Relaxed point defects in PbTe (Fm-3m)

Each is one defect in a periodic cell, named by the atoms that it adds and removes. Nearby atoms may have rearranged, and its site needn't be the most stable one. Unless it was free, the lattice is the bulk crystal's, which may come from another functional.

One Te vacancy (Pb32Te31), relaxed in r2SCAN+rVV10:
63
Lattice="0 12.9829 0 -12.9829 0 0 -12.9829 12.9829 12.9829" pbc="T T T"
Te -9.726 0.033 0.024
Pb -6.506 0.027 0.008
Te -6.512 3.247 0.024
Te -12.973 3.266 0.003
Pb -3.343 3.27 0.041
Te -9.745 6.494 0.003
Te -3.244 6.49 0.007
Te -12.969 9.748 0.007
Te -6.483 9.733 0.017
Pb -9.748 9.847 0.041
Pb -3.265 9.769 0.018
Te -3.23 12.987 0.017
Pb -9.9 3.421 0.487
Pb -12.489 3.421 3.076
Pb -9.9 6.01 3.076
Te -12.973 6.494 3.232
Pb -3.343 6.456 3.228
Pb -12.935 9.847 3.228
Te -6.512 6.473 3.25
Te -16.194 9.715 3.263
Pb -6.443 9.723 3.253
Te -9.697 9.787 3.279
Pb -9.708 12.819 3.268
Pb -16.202 12.947 3.253
Te -12.952 13.016 3.25
Te -6.454 12.958 3.261
Pb -6.315 16.212 3.268
Te -3.283 16.201 3.279
Pb -12.982 6.503 6.461
Te -9.726 6.473 6.464
Pb -6.506 6.489 6.47
Te -19.452 9.726 6.507
Pb -16.216 9.737 6.508
Te -12.96 9.733 6.493
Pb -9.723 9.723 6.533
Pb -19.464 12.985 6.496
Te -16.205 12.973 6.507
Pb -12.968 13.01 6.47
Te -9.716 12.958 6.523
Te -19.437 16.22 6.523
Pb -16.202 16.227 6.533
Te -12.952 16.23 6.464
Te -16.212 19.464 6.493
Pb -9.708 16.212 6.661
Pb -12.935 16.252 9.633
Pb -9.748 19.439 9.633
Pb -12.959 9.769 9.711
Pb -16.216 12.972 9.743
Te -12.96 12.987 9.747
Te -9.697 16.201 9.694
Te -19.466 19.464 9.747
Pb -16.248 19.463 9.711
Te -12.969 19.473 9.732
Pb -19.451 22.72 9.743
Pb -22.706 12.947 9.757
Te -19.452 12.973 9.755
Pb -19.426 16.227 9.757
Te -16.194 16.218 9.765
Te -22.697 22.698 9.765
Te -16.204 22.708 9.756
Pb -13.025 19.529 12.934
Pb -12.982 13.02 12.977
Pb -19.499 19.486 12.977
